Relaxed structures from a DFT study of these cases:
- interstitial O in TaN (P-62m)
- a neutral N vacancy in TaN (P-62m)
- O trapped at a vacancy of N in TaN (P-62m)
- a neutral Ta vacancy in TaN (P-62m); the lowest of the inequivalent Ta sites
- O trapped at a vacancy of Ta in TaN (P-62m); the lowest of the inequivalent Ta sites
- O migration by the interstitial mechanism in TaN (P-62m); on the way O takes a site of N and pushes that atom out

They can include metastable forms, forms that only their symmetry keeps from distorting, and reference structures, such as a clean host or a free molecule. Many lattices were held, and may come from another functional. Learned potentials proposed many of the starting structures, and made any amorphous part.

A supercell (48 N, 1 O and 48 Ta atoms), relaxed in r2SCAN:
97
Lattice="5.2104 -9.0247 0 -5.2104 -9.0247 0 0 0 -11.6517" pbc="T T T"
Ta -0.004 -15.051 -10.196
Ta 0.001 -12.031 -10.196
Ta -2.607 -10.542 -10.196
Ta 2.608 -10.537 -10.196
Ta -2.626 -7.572 -10.196
Ta 2.613 -7.523 -10.196
Ta 0.055 -6.032 -10.196
O -1.951 -5.646 -10.195
Ta 0.006 -3.007 -10.196
N 1.531 -15.309 -8.69
Ta -2.599 -13.536 -8.736
N -0.56 -13.537 -8.737
Ta 2.587 -13.501 -8.678
N -3.624 -11.767 -8.738
N 1.568 -11.746 -8.725
N -1.026 -10.802 -8.736
N 4.187 -10.792 -8.737
N -3.163 -9.032 -8.732
Ta 0.017 -9.048 -8.729
N 2.056 -9.027 -8.736
N -0.994 -7.305 -8.72
N 4.184 -7.262 -8.736
N 1.589 -6.284 -8.734
N -0.53 -4.472 -8.688
Ta 0.001 -0.002 -8.735
Ta -0.012 -15.048 -7.273
Ta -0.006 -12.029 -7.278
Ta -2.607 -10.535 -7.279
Ta 2.604 -10.53 -7.278
Ta -2.605 -7.517 -7.276
Ta 2.604 -7.518 -7.279
Ta -0.001 -6.022 -7.277
Ta 0.004 -2.996 -7.274
N 1.581 -15.303 -5.821
Ta -2.603 -13.535 -5.826
N -0.561 -13.535 -5.822
Ta 2.605 -13.53 -5.818
N 1.576 -11.761 -5.818
N -1.026 -10.791 -5.825
N 4.186 -10.788 -5.823
Ta -5.207 -9.023 -5.825
N -3.164 -9.024 -5.825
Ta 0.005 -9.026 -5.823
N 2.047 -9.022 -5.824
N -1.023 -7.259 -5.826
N 4.184 -7.259 -5.822
N 1.581 -6.279 -5.825
N -0.558 -4.511 -5.821
N 1.583 -2.743 -5.822
Ta -0.004 -15.045 -4.37
Ta -0.006 -12.025 -4.37
Ta -2.609 -10.532 -4.37
Ta 2.602 -10.529 -4.37
Ta -2.606 -7.516 -4.37
Ta 2.603 -7.514 -4.37
Ta -0.002 -6.021 -4.37
Ta -0.002 -3 -4.37
N 1.581 -15.303 -2.92
Ta -2.603 -13.535 -2.915
N -0.561 -13.535 -2.919
Ta 2.605 -13.53 -2.922
N 1.576 -11.761 -2.923
N -1.026 -10.791 -2.916
N 4.186 -10.788 -2.918
Ta -5.207 -9.023 -2.916
N -3.164 -9.024 -2.916
Ta 0.005 -9.026 -2.917
N 2.047 -9.022 -2.916
N -1.023 -7.259 -2.915
N 4.184 -7.259 -2.919
N 1.581 -6.279 -2.916
N -0.559 -4.511 -2.92
N 1.583 -2.743 -2.919
Ta -0.013 -15.048 -1.468
Ta -0.006 -12.029 -1.463
Ta -2.607 -10.535 -1.462
Ta 2.604 -10.53 -1.463
Ta -2.605 -7.517 -1.464
Ta 2.604 -7.518 -1.462
Ta -0.001 -6.022 -1.464
Ta 0.004 -2.996 -1.467
N 1.531 -15.309 -0.051
Ta 2.587 -13.501 -0.062
N -0.529 -4.472 -0.052
Ta -2.599 -13.536 -0.005
N -0.56 -13.537 -0.004
N -3.623 -11.767 -0.003
N 1.569 -11.747 -0.015
N -1.026 -10.802 -0.005
N 4.187 -10.792 -0.004
N -3.163 -9.032 -0.009
Ta 0.017 -9.048 -0.012
N 2.056 -9.027 -0.005
N -0.995 -7.305 -0.021
N 4.184 -7.262 -0.004
N 1.59 -6.284 -0.007
Ta 0.002 -0.002 -0.005

A supercell (47 N, 1 O and 48 Ta atoms), relaxed in r2SCAN:
96
Lattice="5.2104 -9.0247 0 -5.2104 -9.0247 0 0 0 -11.6517" pbc="T T T"
Ta 0.001 -15.048 -10.195
Ta -0.001 -12.033 -10.196
Ta -2.59 -10.508 -10.17
Ta 2.602 -10.53 -10.197
Ta -2.606 -7.515 -10.197
Ta 2.606 -7.522 -10.195
Ta 0.001 -6.019 -10.196
Ta -0.03 -3.007 -10.169
N 1.582 -15.306 -8.74
Ta -2.603 -13.536 -8.744
N -0.561 -13.538 -8.74
N 1.581 -11.769 -8.74
N -1.022 -10.792 -8.737
N 4.182 -10.794 -8.734
Ta -5.207 -9.026 -8.739
N -3.161 -9.021 -8.734
Ta 0.004 -9.024 -8.739
N 2.045 -9.025 -8.739
N -1.023 -7.255 -8.74
N 4.189 -7.259 -8.74
N 1.583 -6.28 -8.74
Ta -2.604 -4.513 -8.739
N -0.562 -4.512 -8.737
N 1.58 -2.741 -8.746
Ta -0.002 -15.045 -7.283
Ta -0.001 -12.032 -7.282
Ta -2.607 -10.533 -7.279
Ta 2.601 -10.532 -7.282
Ta -2.606 -7.515 -7.282
Ta 2.604 -7.518 -7.283
Ta 0 -6.021 -7.282
Ta 0 -3.006 -7.279
N 1.581 -15.306 -5.827
Ta -2.602 -13.537 -5.826
N -0.56 -13.538 -5.827
N 1.581 -11.77 -5.827
N -1.023 -10.794 -5.827
N 4.186 -10.794 -5.827
Ta -5.207 -9.025 -5.827
N -3.164 -9.025 -5.827
Ta 0.003 -9.024 -5.827
N 2.045 -9.024 -5.827
N -1.022 -7.256 -5.827
N 4.187 -7.257 -5.827
N 1.582 -6.281 -5.827
Ta -2.603 -4.513 -5.827
N -0.559 -4.513 -5.827
N 1.582 -2.744 -5.827
Ta -0.002 -15.045 -4.37
Ta -0.001 -12.032 -4.372
Ta -2.607 -10.533 -4.374
Ta 2.601 -10.532 -4.372
Ta -2.606 -7.515 -4.372
Ta 2.604 -7.518 -4.37
Ta -0.001 -6.021 -4.372
Ta 0 -3.006 -4.374
N 1.582 -15.306 -2.914
Ta -2.603 -13.536 -2.909
N -0.561 -13.538 -2.913
N 1.581 -11.769 -2.913
N -1.022 -10.792 -2.916
N 4.182 -10.794 -2.919
Ta -5.207 -9.026 -2.914
N -3.161 -9.021 -2.919
Ta 0.004 -9.024 -2.914
N 2.045 -9.025 -2.914
N -1.022 -7.255 -2.913
N 4.189 -7.259 -2.913
N 1.583 -6.28 -2.913
Ta -2.604 -4.513 -2.914
N -0.561 -4.512 -2.916
N 1.58 -2.741 -2.907
Ta 0.001 -15.048 -1.458
Ta -0.001 -12.033 -1.457
Ta -2.59 -10.508 -1.484
Ta 2.602 -10.53 -1.457
Ta -2.606 -7.516 -1.457
Ta 2.606 -7.522 -1.458
Ta 0.001 -6.019 -1.458
Ta -0.03 -3.007 -1.483
Ta -2.589 -13.558 -0.001
N -0.562 -13.547 -0.001
N 1.583 -11.773 -0.001
N -1.04 -10.801 0
Ta -5.209 -9.022 -0.001
N -3.165 -9.043 -0.001
Ta 0 -9.031 -0.001
N 2.045 -9.028 -0.001
N -1.019 -7.258 -0.001
N 4.188 -7.257 -0.001
N -3.624 -6.282 -0.001
N 1.592 -6.283 -0.001
Ta -2.595 -4.514 -0.001
N -0.543 -4.5 -0.001
O 1.587 -2.75 -0.001
N -1.007 -1.776 -0.001

A supercell (48 N, 1 O and 47 Ta atoms), relaxed in r2SCAN:
96
Lattice="5.2104 -9.0247 0 -5.2104 -9.0247 0 0 0 -11.6517" pbc="T T T"
N 1.571 -15.314 -11.645
Ta -2.611 -13.505 -11.613
N -0.56 -13.531 -11.64
Ta 2.595 -13.547 -11.622
N 4.143 -10.779 -11.608
Ta 5.19 -9.054 -11.643
N 4.189 -7.263 -11.643
N 1.592 -6.322 -11.6
N -3.552 -11.688 -11.544
N -0.634 -4.585 -11.535
Ta 0.003 -3.007 -10.293
Ta -0.007 -15.039 -10.192
Ta 0.005 -12.035 -10.194
Ta -2.581 -10.515 -10.176
Ta 2.596 -10.521 -10.193
Ta -2.616 -7.522 -10.195
Ta 2.606 -7.52 -10.187
Ta -0.013 -6.037 -10.18
N 1.577 -15.309 -8.736
Ta -2.605 -13.532 -8.725
N -0.563 -13.537 -8.73
N 1.585 -11.774 -8.731
N -1.007 -10.794 -8.726
N -3.175 -9.019 -8.726
Ta 0.007 -9.024 -8.734
N 2.043 -9.022 -8.728
N -1.031 -7.264 -8.729
N 4.19 -7.26 -8.734
N 1.586 -6.281 -8.725
Ta -2.606 -4.518 -8.728
N -0.569 -4.51 -8.744
N 1.581 -2.74 -8.739
N -1.018 -1.776 -8.746
Ta -0.002 -0.008 -8.738
Ta -0.004 -15.047 -7.281
Ta 0.004 -12.034 -7.281
Ta -2.609 -10.533 -7.281
Ta 2.611 -10.537 -7.281
Ta -2.614 -7.518 -7.281
Ta 2.604 -7.517 -7.281
Ta -0.011 -6.016 -7.281
Ta -0.005 -3.007 -7.281
N 1.577 -15.309 -5.826
Ta -2.605 -13.532 -5.837
N -0.563 -13.537 -5.833
N 1.585 -11.774 -5.831
N -1.007 -10.794 -5.837
N -3.175 -9.019 -5.836
Ta 0.007 -9.024 -5.829
N 2.043 -9.022 -5.834
N -1.031 -7.264 -5.833
N 4.19 -7.26 -5.829
N 1.586 -6.281 -5.838
Ta -2.606 -4.518 -5.834
N -0.569 -4.51 -5.819
N 1.581 -2.739 -5.824
N -1.018 -1.776 -5.816
Ta -0.002 -0.008 -5.824
Ta -0.007 -15.039 -4.371
Ta 0.006 -12.035 -4.368
Ta -2.581 -10.515 -4.386
Ta 2.596 -10.521 -4.37
Ta -2.616 -7.522 -4.367
Ta 2.606 -7.52 -4.375
Ta -0.013 -6.036 -4.382
Ta 0.003 -3.007 -4.269
N -3.552 -11.688 -3.018
N 4.143 -10.779 -2.954
N 1.591 -6.323 -2.963
N -0.633 -4.584 -3.027
N 1.571 -15.314 -2.918
Ta -2.611 -13.505 -2.949
N -0.56 -13.531 -2.923
Ta 2.596 -13.547 -2.94
N 1.602 -11.766 -2.902
N -1.005 -10.781 -2.909
Ta 5.19 -9.053 -2.919
N -3.184 -9.032 -2.904
Ta 0.001 -9.015 -2.911
N 2.039 -9.026 -2.91
N -1.038 -7.256 -2.909
N 4.189 -7.263 -2.919
Ta -0.014 -15.041 -1.455
Ta 0.004 -12.035 -1.455
Ta -2.642 -10.571 -1.455
Ta 2.68 -10.526 -1.455
Ta -2.613 -7.529 -1.455
Ta 2.59 -7.519 -1.455
Ta -0.045 -5.908 -1.455
O 1.283 -4.452 -1.454
N 1.601 -11.766 -0.009
N -1.005 -10.781 -0.002
N -3.184 -9.032 -0.007
Ta 0.001 -9.015 0
N 2.039 -9.025 -0.001
N -1.038 -7.256 -0.002
